Relaxed structures from a DFT study of B2H6 adsorbed on β-Si3N4(0001) with 6.0 F and 6.0 NH per nm²

They can include metastable forms and reference structures, such as a clean host or a free molecule. Learned potentials proposed many of the starting structures, and made any amorphous part.

A slab (B2F9H33N60Si45), relaxed in r2SCAN+rVV10 with the first 60 atoms held:
149
Lattice="13.1581 0 0 -6.5791 11.3953 0 0 0 29" pbc="T T F"
H 10.907 0.976 5
H 6.859 1.361 5
H 1.971 1.461 5
H 4.328 4.775 5
H 0.28 5.159 5
H 8.55 5.26 5
H -2.251 8.573 5
H 6.859 8.957 5
H 1.971 9.058 5
H 4.546 1.866 5.36
H -0.657 2.727 5.36
H 9.268 3.005 5.359
H -2.033 5.664 5.36
H 5.922 6.525 5.36
H 2.689 6.803 5.359
H 4.546 9.463 5.36
H -0.657 10.323 5.36
H -3.89 10.602 5.359
N 8.772 0 6.197
Si 10.487 0.212 6.197
Si 7.731 1.379 6.197
Si 1.52 2.207 6.197
N -0.203 2.392 6.197
N 4.609 2.426 6.197
N 8.752 2.779 6.197
N 2.193 3.798 6.197
Si 3.908 4.011 6.197
Si 1.152 5.177 6.197
Si 8.099 6.006 6.197
N -1.97 6.225 6.197
N 6.376 6.191 6.197
N 2.173 6.577 6.197
N -4.386 7.597 6.197
Si -2.672 7.809 6.197
Si 7.731 8.975 6.197
Si 1.52 9.804 6.197
N -0.203 9.989 6.197
N 4.609 10.023 6.197
N -4.406 10.375 6.197
N 4.386 0 7.649
N 10.985 1.02 7.649
N 1.97 1.372 7.649
N 6.782 1.406 7.649
Si 5.059 1.591 7.649
Si -1.152 2.42 7.649
Si 9.251 3.586 7.649
N -2.193 3.799 7.649
N 4.406 4.818 7.649
N 0.203 5.205 7.649
N 8.549 5.171 7.649
Si -1.52 5.389 7.649
Si 5.427 6.218 7.649
Si 2.672 7.384 7.649
N 4.386 7.597 7.649
N -2.173 8.617 7.649
N 1.97 8.969 7.649
N 6.782 9.003 7.649
Si 5.059 9.188 7.649
Si -1.152 10.017 7.649
Si -3.908 11.183 7.649
N 8.771 0 9.104
Si 10.488 0.202 9.092
Si 7.738 1.385 9.093
Si 1.51 2.21 9.093
N -0.218 2.386 9.104
N 4.622 2.416 9.104
N 8.755 2.794 9.103
N 2.193 3.798 9.104
Si 3.91 4 9.093
Si 1.16 5.184 9.092
Si 8.089 6.01 9.092
N -1.958 6.215 9.103
N 6.36 6.185 9.105
N 2.177 6.592 9.104
N -4.386 7.598 9.104
Si -2.669 7.8 9.093
Si 7.739 8.983 9.093
Si 1.509 9.807 9.093
N -0.219 9.983 9.104
N 4.621 10.013 9.104
N -4.403 10.391 9.104
N 10.949 1.028 10.536
N 1.993 1.398 10.537
N 6.793 1.375 10.538
N 4.373 4.824 10.538
N 0.214 5.17 10.535
N 8.574 5.197 10.536
N -2.207 8.624 10.538
N 1.992 8.995 10.537
N 6.793 8.97 10.537
Si 5.076 1.589 10.571
Si -1.163 2.405 10.569
Si 9.245 3.603 10.568
Si -1.502 5.385 10.568
Si 5.416 6.204 10.571
Si 2.664 7.401 10.571
Si 5.077 9.186 10.571
Si -1.162 10.003 10.572
Si -3.914 11.199 10.572
N 4.386 0 10.671
N -2.192 3.798 10.667
N 4.386 7.597 10.674
N -0.144 2.355 11.944
N 4.606 2.495 11.947
N 8.694 2.746 11.943
N 6.438 6.151 11.946
N -1.969 6.292 11.942
N 2.108 6.542 11.945
N -0.142 9.954 11.947
N 4.612 10.098 11.946
N -4.467 10.341 11.947
Si 10.464 0.23 11.982
Si 7.731 1.356 11.981
Si 1.542 2.218 11.981
Si 3.884 4.026 11.982
Si 1.147 5.149 11.981
Si 8.125 6.016 11.981
Si -2.693 7.821 11.98
Si 7.729 8.949 11.982
Si 1.544 9.816 11.983
N 8.771 0.002 12.136
N 2.191 3.798 12.134
N -4.386 7.596 12.133
H 4.584 1.949 12.8
H -0.611 2.588 12.811
H 9.134 3.031 12.809
H -1.939 5.77 12.809
H 5.972 6.391 12.812
H 2.545 6.828 12.812
H 4.633 9.573 12.811
H -0.602 10.232 12.808
H -4.021 10.627 12.811
F 2.055 8.992 13.249
F 10.924 1.073 13.255
F 2.032 1.401 13.258
F 6.782 1.353 13.262
F 4.344 4.869 13.255
F 0.188 5.128 13.254
F 8.623 5.197 13.255
F -2.229 8.642 13.266
F 6.77 8.925 13.256
H -2.172 11.378 13.929
H 0.238 10.243 15.023
B -2.087 11.261 15.113
H -1.76 10.023 15.392
H 5.609 0.423 15.511
H 3.603 0.204 15.824
B -0.625 10.573 15.77
H -0.515 10.444 16.945

A slab (B2F9H33N60Si45), relaxed in r2SCAN+rVV10 with the first 60 atoms held:
149
Lattice="13.1581 0 0 -6.5791 11.3953 0 0 0 29" pbc="T T F"
H 10.907 0.976 5
H 6.859 1.361 5
H 1.971 1.461 5
H 4.328 4.775 5
H 0.28 5.159 5
H 8.55 5.26 5
H -2.251 8.573 5
H 6.859 8.957 5
H 1.971 9.058 5
H 4.546 1.866 5.36
H -0.657 2.727 5.36
H 9.268 3.005 5.359
H -2.033 5.664 5.36
H 5.922 6.525 5.36
H 2.689 6.803 5.359
H 4.546 9.463 5.36
H -0.657 10.323 5.36
H -3.89 10.602 5.359
N 8.772 0 6.197
Si 10.487 0.212 6.197
Si 7.731 1.379 6.197
Si 1.52 2.207 6.197
N -0.203 2.392 6.197
N 4.609 2.426 6.197
N 8.752 2.779 6.197
N 2.193 3.798 6.197
Si 3.908 4.011 6.197
Si 1.152 5.177 6.197
Si 8.099 6.006 6.197
N -1.97 6.225 6.197
N 6.376 6.191 6.197
N 2.173 6.577 6.197
N -4.386 7.597 6.197
Si -2.672 7.809 6.197
Si 7.731 8.975 6.197
Si 1.52 9.804 6.197
N -0.203 9.989 6.197
N 4.609 10.023 6.197
N -4.406 10.375 6.197
N 4.386 0 7.649
N 10.985 1.02 7.649
N 1.97 1.372 7.649
N 6.782 1.406 7.649
Si 5.059 1.591 7.649
Si -1.152 2.42 7.649
Si 9.251 3.586 7.649
N -2.193 3.799 7.649
N 4.406 4.818 7.649
N 0.203 5.205 7.649
N 8.549 5.171 7.649
Si -1.52 5.389 7.649
Si 5.427 6.218 7.649
Si 2.672 7.384 7.649
N 4.386 7.597 7.649
N -2.173 8.617 7.649
N 1.97 8.969 7.649
N 6.782 9.003 7.649
Si 5.059 9.188 7.649
Si -1.152 10.017 7.649
Si -3.908 11.183 7.649
N 8.772 0.001 9.104
Si 10.489 0.203 9.093
Si 7.739 1.386 9.093
Si 1.509 2.211 9.093
N -0.219 2.386 9.104
N 4.621 2.416 9.104
N 8.756 2.794 9.104
N 2.192 3.798 9.104
Si 3.909 4 9.092
Si 1.159 5.184 9.093
Si 8.089 6.009 9.093
N -1.957 6.214 9.104
N 6.361 6.184 9.104
N 2.176 6.592 9.103
N -4.386 7.597 9.104
Si -2.669 7.799 9.093
Si 7.74 8.982 9.092
Si 1.509 9.808 9.092
N -0.219 9.984 9.105
N 4.621 10.014 9.103
N -4.403 10.391 9.105
N 10.952 1.027 10.538
N 1.991 1.399 10.538
N 6.793 1.373 10.537
N 4.37 4.826 10.536
N 0.214 5.174 10.538
N 8.572 5.196 10.537
N -2.207 8.623 10.538
N 1.994 8.996 10.535
N 6.793 8.968 10.535
Si 5.077 1.589 10.572
Si -1.162 2.407 10.572
Si 9.244 3.602 10.572
Si -1.503 5.388 10.571
Si 5.416 6.203 10.569
Si 2.667 7.402 10.567
Si 5.078 9.183 10.567
Si -1.163 10.003 10.571
Si -3.915 11.2 10.572
N 4.385 0 10.674
N -2.192 3.799 10.671
N 4.387 7.596 10.667
N -0.143 2.359 11.948
N 4.611 2.501 11.946
N 8.692 2.744 11.947
N 6.435 6.153 11.944
N -1.973 6.294 11.946
N 2.116 6.545 11.942
N -0.141 9.949 11.946
N 4.609 10.09 11.942
N -4.472 10.34 11.945
Si 10.465 0.223 11.979
Si 7.729 1.353 11.982
Si 1.544 2.22 11.983
Si 3.884 4.029 11.982
Si 1.151 5.155 11.981
Si 8.122 6.016 11.981
Si -2.695 7.825 11.982
Si 7.726 8.947 11.981
Si 1.545 9.814 11.98
N 8.772 -0.001 12.133
N 2.191 3.801 12.136
N 8.771 7.597 12.134
H 4.633 1.976 12.812
H -0.6 2.653 12.804
H 9.135 3.033 12.812
H -1.989 5.75 12.801
H 5.968 6.385 12.811
H 2.555 6.83 12.809
H 4.638 9.567 12.808
H -0.607 10.19 12.812
H -4.034 10.627 12.812
F 10.93 1.041 13.266
F 6.77 1.328 13.256
F 2.053 1.396 13.251
F 4.345 4.872 13.255
F 0.201 5.155 13.26
F 8.613 5.2 13.258
F -2.235 8.667 13.255
F 6.766 8.926 13.254
F 2.044 8.996 13.255
H -2.139 3.777 13.905
H 0.336 2.866 15.062
B 11.057 3.582 15.082
H 11.521 2.377 15.301
H -1.086 4.24 15.585
B -0.599 3.03 15.777
H 10.096 3.754 15.758
H -0.534 2.83 16.946

A slab (B2F9H33N60Si45), relaxed in r2SCAN+rVV10 with the first 60 atoms held:
149
Lattice="13.1581 0 0 -6.5791 11.3953 0 0 0 29" pbc="T T F"
H 10.907 0.976 5
H 6.859 1.361 5
H 1.971 1.461 5
H 4.328 4.775 5
H 0.28 5.159 5
H 8.55 5.26 5
H -2.251 8.573 5
H 6.859 8.957 5
H 1.971 9.058 5
H 4.546 1.866 5.36
H -0.657 2.727 5.36
H 9.268 3.005 5.359
H -2.033 5.664 5.36
H 5.922 6.525 5.36
H 2.689 6.803 5.359
H 4.546 9.463 5.36
H -0.657 10.323 5.36
H -3.89 10.602 5.359
N 8.772 0 6.197
Si 10.487 0.212 6.197
Si 7.731 1.379 6.197
Si 1.52 2.207 6.197
N -0.203 2.392 6.197
N 4.609 2.426 6.197
N 8.752 2.779 6.197
N 2.193 3.798 6.197
Si 3.908 4.011 6.197
Si 1.152 5.177 6.197
Si 8.099 6.006 6.197
N -1.97 6.225 6.197
N 6.376 6.191 6.197
N 2.173 6.577 6.197
N -4.386 7.597 6.197
Si -2.672 7.809 6.197
Si 7.731 8.975 6.197
Si 1.52 9.804 6.197
N -0.203 9.989 6.197
N 4.609 10.023 6.197
N -4.406 10.375 6.197
N 4.386 0 7.649
N 10.985 1.02 7.649
N 1.97 1.372 7.649
N 6.782 1.406 7.649
Si 5.059 1.591 7.649
Si -1.152 2.42 7.649
Si 9.251 3.586 7.649
N -2.193 3.799 7.649
N 4.406 4.818 7.649
N 0.203 5.205 7.649
N 8.549 5.171 7.649
Si -1.52 5.389 7.649
Si 5.427 6.218 7.649
Si 2.672 7.384 7.649
N 4.386 7.597 7.649
N -2.173 8.617 7.649
N 1.97 8.969 7.649
N 6.782 9.003 7.649
Si 5.059 9.188 7.649
Si -1.152 10.017 7.649
Si -3.908 11.183 7.649
N 8.771 0 9.104
Si 10.488 0.202 9.092
Si 7.738 1.385 9.092
Si 1.51 2.211 9.093
N -0.218 2.386 9.104
N 4.622 2.416 9.104
N 8.755 2.794 9.103
N 2.193 3.798 9.104
Si 3.91 4 9.093
Si 1.16 5.184 9.092
Si 8.089 6.01 9.092
N -1.958 6.215 9.103
N 6.36 6.186 9.105
N 2.177 6.593 9.105
N -4.386 7.598 9.104
Si -2.669 7.8 9.093
Si 7.738 8.983 9.093
Si 1.509 9.807 9.093
N -0.219 9.983 9.104
N 4.621 10.013 9.104
N -4.403 10.391 9.104
N 10.949 1.028 10.536
N 1.993 1.398 10.537
N 6.793 1.376 10.538
N 4.372 4.824 10.538
N 0.214 5.17 10.535
N 8.573 5.197 10.535
N -2.207 8.624 10.538
N 1.991 8.995 10.538
N 6.793 8.97 10.537
Si 5.076 1.589 10.571
Si -1.163 2.405 10.569
Si 9.246 3.604 10.567
Si -1.502 5.385 10.567
Si 5.416 6.204 10.571
Si 2.664 7.401 10.572
Si 5.077 9.186 10.572
Si -1.162 10.004 10.572
Si -3.914 11.199 10.571
N 4.386 0 10.67
N -2.192 3.798 10.667
N 4.385 7.597 10.674
N -0.144 2.355 11.943
N 4.605 2.495 11.946
N 8.695 2.746 11.942
N 6.438 6.151 11.946
N -1.97 6.292 11.942
N 2.107 6.542 11.945
N -0.143 9.955 11.948
N 4.611 10.098 11.946
N -4.467 10.341 11.947
Si 10.463 0.231 11.982
Si 7.731 1.357 11.981
Si 1.542 2.218 11.981
Si 3.884 4.026 11.982
Si 1.147 5.149 11.981
Si 8.124 6.016 11.981
Si -2.693 7.82 11.979
Si 7.729 8.949 11.982
Si 1.544 9.816 11.983
N 8.771 0.002 12.136
N 2.191 3.798 12.134
N -4.386 7.596 12.133
H 4.586 1.949 12.8
H -0.611 2.587 12.811
H 9.134 3.031 12.808
H -1.94 5.769 12.808
H 5.972 6.391 12.812
H 2.545 6.829 12.812
H 4.633 9.573 12.811
H -0.602 10.242 12.805
H -4.024 10.63 12.812
F 10.924 1.073 13.255
F 2.032 1.402 13.258
F 6.781 1.356 13.261
F 4.344 4.868 13.256
F 0.187 5.128 13.255
F 8.623 5.198 13.255
F -2.228 8.64 13.266
F 6.77 8.925 13.256
F 2.053 8.993 13.251
H -2.161 11.381 13.906
H 0.29 10.403 15.053
B -2.111 11.226 15.087
H -1.698 10.01 15.339
H 5.519 0.462 15.547
H 3.528 0.071 15.772
B -0.624 10.633 15.777
H -0.545 10.472 16.951

A slab (B2F9H33N60Si45), relaxed in r2SCAN+rVV10 with the first 60 atoms held:
149
Lattice="13.1581 0 0 -6.5791 11.3953 0 0 0 29" pbc="T T F"
H 10.907 0.976 5
H 6.859 1.361 5
H 1.971 1.461 5
H 4.328 4.775 5
H 0.28 5.159 5
H 8.55 5.26 5
H -2.251 8.573 5
H 6.859 8.957 5
H 1.971 9.058 5
H 4.546 1.866 5.36
H -0.657 2.727 5.36
H 9.268 3.005 5.359
H -2.033 5.664 5.36
H 5.922 6.525 5.36
H 2.689 6.803 5.359
H 4.546 9.463 5.36
H -0.657 10.323 5.36
H -3.89 10.602 5.359
N 8.772 0 6.197
Si 10.487 0.212 6.197
Si 7.731 1.379 6.197
Si 1.52 2.207 6.197
N -0.203 2.392 6.197
N 4.609 2.426 6.197
N 8.752 2.779 6.197
N 2.193 3.798 6.197
Si 3.908 4.011 6.197
Si 1.152 5.177 6.197
Si 8.099 6.006 6.197
N -1.97 6.225 6.197
N 6.376 6.191 6.197
N 2.173 6.577 6.197
N -4.386 7.597 6.197
Si -2.672 7.809 6.197
Si 7.731 8.975 6.197
Si 1.52 9.804 6.197
N -0.203 9.989 6.197
N 4.609 10.023 6.197
N -4.406 10.375 6.197
N 4.386 0 7.649
N 10.985 1.02 7.649
N 1.97 1.372 7.649
N 6.782 1.406 7.649
Si 5.059 1.591 7.649
Si -1.152 2.42 7.649
Si 9.251 3.586 7.649
N -2.193 3.799 7.649
N 4.406 4.818 7.649
N 0.203 5.205 7.649
N 8.549 5.171 7.649
Si -1.52 5.389 7.649
Si 5.427 6.218 7.649
Si 2.672 7.384 7.649
N 4.386 7.597 7.649
N -2.173 8.617 7.649
N 1.97 8.969 7.649
N 6.782 9.003 7.649
Si 5.059 9.188 7.649
Si -1.152 10.017 7.649
Si -3.908 11.183 7.649
N 8.772 0.001 9.104
Si 10.489 0.203 9.093
Si 7.739 1.386 9.093
Si 1.509 2.211 9.093
N -0.219 2.386 9.104
N 4.621 2.415 9.105
N 8.755 2.795 9.104
N 2.192 3.798 9.104
Si 3.909 4 9.092
Si 1.159 5.184 9.093
Si 8.089 6.009 9.093
N -1.958 6.214 9.105
N 6.361 6.185 9.103
N 2.175 6.592 9.104
N -4.386 7.597 9.104
Si -2.669 7.799 9.093
Si 7.739 8.982 9.092
Si 1.51 9.809 9.092
N -0.219 9.984 9.104
N 4.621 10.013 9.103
N -4.403 10.391 9.105
N 10.953 1.026 10.538
N 1.992 1.398 10.538
N 6.794 1.375 10.538
N 4.37 4.826 10.535
N 0.214 5.172 10.537
N 8.572 5.196 10.538
N -2.208 8.624 10.537
N 1.994 8.996 10.536
N 6.793 8.969 10.536
Si 5.078 1.589 10.572
Si -1.162 2.406 10.571
Si 9.244 3.601 10.572
Si -1.503 5.387 10.572
Si 5.414 6.205 10.567
Si 2.664 7.402 10.569
Si 5.077 9.184 10.568
Si -1.162 10.003 10.571
Si -3.914 11.199 10.571
N 4.386 0 10.674
N -2.193 3.798 10.671
N 4.385 7.596 10.667
N -0.142 2.36 11.946
N 4.612 2.501 11.945
N 8.693 2.743 11.948
N 6.433 6.157 11.942
N -1.97 6.295 11.947
N 2.111 6.544 11.944
N -0.14 9.95 11.946
N 4.61 10.089 11.943
N -4.471 10.341 11.946
Si 10.468 0.224 11.981
Si 7.729 1.352 11.983
Si 1.544 2.22 11.982
Si 3.885 4.029 11.981
Si 1.15 5.152 11.981
Si 8.119 6.019 11.979
Si -2.693 7.824 11.982
Si 7.726 8.948 11.981
Si 1.547 9.815 11.982
N 8.774 0 12.136
N 2.193 3.8 12.134
N -4.387 7.597 12.133
H 4.641 1.979 12.812
H -0.605 2.647 12.801
H 9.173 2.995 12.805
H -1.941 5.767 12.812
H 5.966 6.393 12.808
H 2.546 6.833 12.811
H 4.637 9.566 12.809
H -0.605 10.194 12.811
H -4.03 10.625 12.812
F 10.941 1.047 13.261
F 6.762 1.322 13.25
F 2.044 1.401 13.256
F 4.347 4.871 13.255
F 0.197 5.135 13.258
F 8.596 5.207 13.266
F -2.235 8.667 13.256
F 6.768 8.925 13.255
F 2.046 8.995 13.255
H 10.932 3.775 13.913
H 8.864 2.132 15.052
B 10.757 3.823 15.092
H 9.491 4.06 15.326
H 10.785 2.603 15.571
B 9.502 2.824 15.777
H -1.741 4.534 15.776
H 9.306 2.85 16.948
